Relaxed structures from a DFT study of Hf(NEt2)4 adsorbed on W(110), with half a layer of O in threefold hollows (2×1)

They can include metastable forms and reference structures, such as a clean host or a free molecule. Learned potentials proposed many of the starting structures, and made any amorphous part.

A slab (C16H40HfN4O12W96), relaxed in vdW-DF2 with the first 48 atoms held:
169
Lattice="14.1464 0 0 -4.095 12.6354 0 0 0 32.8512" pbc="T T F"
W 4.839 0.527 5.133
W 11.913 0.527 5.133
W 0.373 1.579 5.133
W 7.446 1.579 5.133
W 2.978 2.632 5.133
W 10.051 2.632 5.133
W 5.584 3.686 5.133
W 12.657 3.686 5.133
W 1.117 4.738 5.133
W 8.19 4.738 5.133
W 3.722 5.791 5.133
W 10.796 5.791 5.133
W -0.744 6.844 5.133
W 6.329 6.844 5.133
W 1.861 7.897 5.133
W 8.934 7.897 5.133
W -2.606 8.95 5.133
W 4.467 8.95 5.133
W 0 10.003 5.133
W 7.073 10.003 5.133
W 2.605 11.056 5.133
W 9.679 11.056 5.133
W -1.861 12.109 5.133
W 5.212 12.109 5.133
W 0 0 7.427
W 7.073 0 7.427
W 2.606 1.053 7.427
W 9.679 1.053 7.427
W 5.212 2.106 7.427
W 12.285 2.106 7.427
W 0.744 3.159 7.427
W 7.818 3.159 7.427
W 3.351 4.212 7.427
W 10.424 4.212 7.427
W -1.117 5.264 7.427
W 5.956 5.264 7.427
W 1.489 6.318 7.427
W 8.562 6.318 7.427
W 4.095 7.371 7.427
W 11.168 7.371 7.427
W -0.373 8.423 7.427
W 6.701 8.423 7.427
W 2.234 9.476 7.427
W 9.307 9.476 7.427
W -2.234 10.53 7.427
W 4.839 10.53 7.427
W 0.373 11.582 7.427
W 7.446 11.582 7.427
W 4.819 0.529 9.706
W 11.894 0.53 9.712
W 2.957 2.637 9.708
W 10.033 2.637 9.711
W 1.097 4.742 9.71
W 8.172 4.742 9.708
W -0.764 6.848 9.711
W 6.31 6.848 9.711
W -2.626 8.955 9.711
W 4.448 8.954 9.709
W 2.587 11.059 9.71
W 9.659 11.061 9.71
W 0.359 1.586 9.755
W 7.434 1.584 9.752
W 5.572 3.692 9.752
W 12.643 3.692 9.758
W 3.711 5.798 9.754
W 10.784 5.798 9.756
W 1.85 7.903 9.755
W 8.923 7.903 9.755
W -0.012 10.008 9.755
W 7.061 10.009 9.755
W -1.874 12.115 9.753
W 5.2 12.114 9.755
W 6.936 0.036 11.971
W 14.011 0.043 11.976
W 2.648 1.033 12.016
W 9.724 1.032 12.021
W 5.071 2.144 11.96
W 12.149 2.146 11.978
W 0.785 3.14 12.021
W 7.853 3.131 12.011
W 3.211 4.253 11.972
W 10.283 4.251 11.978
W -1.071 5.246 12.025
W 5.998 5.24 12.019
W 1.354 6.36 11.975
W 8.424 6.352 11.978
W 4.141 7.353 12.022
W 11.214 7.351 12.021
W -0.507 8.465 11.976
W 6.565 8.47 11.97
W 2.279 9.456 12.024
W 9.353 9.457 12.025
W -2.37 10.573 11.974
W 4.705 10.569 11.975
W 0.415 11.561 12.016
W 7.491 11.563 12.026
O 0.947 1.373 13.187
O 8.015 1.368 13.182
O -0.922 3.473 13.188
O 6.157 3.461 13.194
O 4.301 5.589 13.178
O 11.376 5.59 13.185
O 2.433 7.685 13.186
O 9.511 7.693 13.182
O 0.571 9.795 13.184
O 7.643 9.79 13.186
O -1.286 11.903 13.184
O 5.781 11.899 13.185
H 7.625 5.713 14.521
H 9.468 4.116 14.658
H 1.819 12.337 14.895
H 3.845 2.68 15.008
H 2.998 4.203 15.063
H 4.771 0.986 15.196
H 4.55 12.276 15.549
H 9.104 1.797 15.554
C 7.52 5.63 15.633
C 5.393 0.245 15.705
H 1.519 2.312 15.732
C 3.403 3.404 15.701
C 9.292 3.956 15.746
H -0.369 11.491 15.743
H 10.757 2.367 15.829
H 6.455 5.779 15.825
H 4.373 6.628 15.811
H 9.364 6.794 15.949
H 7.886 7.745 15.929
H 3.386 10.988 15.878
N 7.889 4.267 16.045
H 2.688 6.162 16.022
C 9.708 2.525 16.098
H 9.966 4.666 16.244
C 8.318 6.796 16.258
C 4.03 11.739 16.343
C 0.369 11.891 16.442
C 2.236 2.721 16.45
N 6.368 0.959 16.551
N 4.479 3.932 16.56
C 3.624 6.344 16.554
Hf 6.345 3.029 16.843
H 0.924 11.049 16.863
H 4.775 11.206 16.941
H 2.606 1.904 17.075
H 1.705 3.429 17.092
H 9.609 2.337 17.171
H 3.462 7.19 17.228
C 7.324 0.06 17.255
H 8.274 6.753 17.35
H -0.159 12.397 17.256
C 4.083 5.114 17.372
H 8.025 0.69 17.811
H 4.944 5.403 17.984
H 2.696 12.097 18.007
H 3.29 4.842 18.084
H 7.3 5.255 18.82
N 6.689 3.236 18.883
H 9.412 3.956 18.978
H 6.036 1.297 19.396
C 7.347 4.406 19.509
H 4.019 2.734 19.638
C 6.139 2.276 19.872
C 8.825 4.154 19.877
C 4.761 2.692 20.439
H 6.794 4.71 20.408
H 9.25 5.028 20.381
H 8.925 3.297 20.546
H 6.85 2.145 20.699
H 4.804 3.675 20.914
H 4.423 1.97 21.187
